Relaxed point defects in KZnP (P63/mmc)

Each is one defect in a periodic cell, named by the atoms that it adds and removes. Nearby atoms may have rearranged, and its site needn't be the most stable one. Unless it was free, the lattice is the bulk crystal's, which may come from another functional.

One P vacancy (K18P17Zn18, charge -1), relaxed in r2SCAN:
53
Lattice="0 0 10.1472 12.1824 0 0 6.0912 10.5503 0" pbc="T T T"
K 8.182 0.042 0.025
K 14.165 3.449 0.044
K 6.114 3.502 0.013
K 4.071 7.035 0.015
K 8.12 7.016 0.013
K 12.185 7.039 0.015
K 4.026 0.017 0.075
Zn 10.34 1.288 2.102
Zn 6.091 1.201 2.538
P 4.03 2.329 2.476
Zn 4.089 4.647 2.51
P 14.224 5.818 2.467
P 6.094 5.854 2.544
Zn 6.09 8.194 2.541
Zn 10.133 8.208 2.53
Zn 14.231 8.203 2.547
P 8.099 9.4 2.526
P 12.179 9.367 2.534
P 8.146 2.321 2.59
Zn 8.096 4.638 2.566
Zn 12.193 4.681 2.567
P 10.145 5.815 2.593
P 16.259 9.38 2.565
Zn 1.837 1.332 2.901
K 4.006 0.045 5.038
K 8.16 0.015 4.99
K 10.201 3.434 5.014
K 6.076 3.506 5.061
K 2.112 3.602 5.146
K 4.067 7.013 5.058
K 8.12 7.029 5.06
K 12.187 7.04 5.064
K 18.227 10.507 5.083
P 10.153 1.169 7.543
P 6.093 1.174 7.607
Zn 4.063 2.342 7.642
Zn 8.124 2.339 7.573
Zn 12.185 2.339 7.609
P 8.126 4.688 7.575
P 12.187 4.689 7.608
Zn 6.098 5.859 7.611
Zn 10.159 5.866 7.585
Zn 14.216 5.866 7.637
P 6.096 8.2 7.606
P 10.16 8.208 7.609
P 14.217 8.207 7.612
Zn 8.133 9.378 7.61
Zn 12.188 9.389 7.61
Zn 16.243 9.379 7.596
P 2.036 1.169 7.651
P 4.068 4.691 7.653
K 10.094 3.596 10.081
K 6.145 10.49 10.117
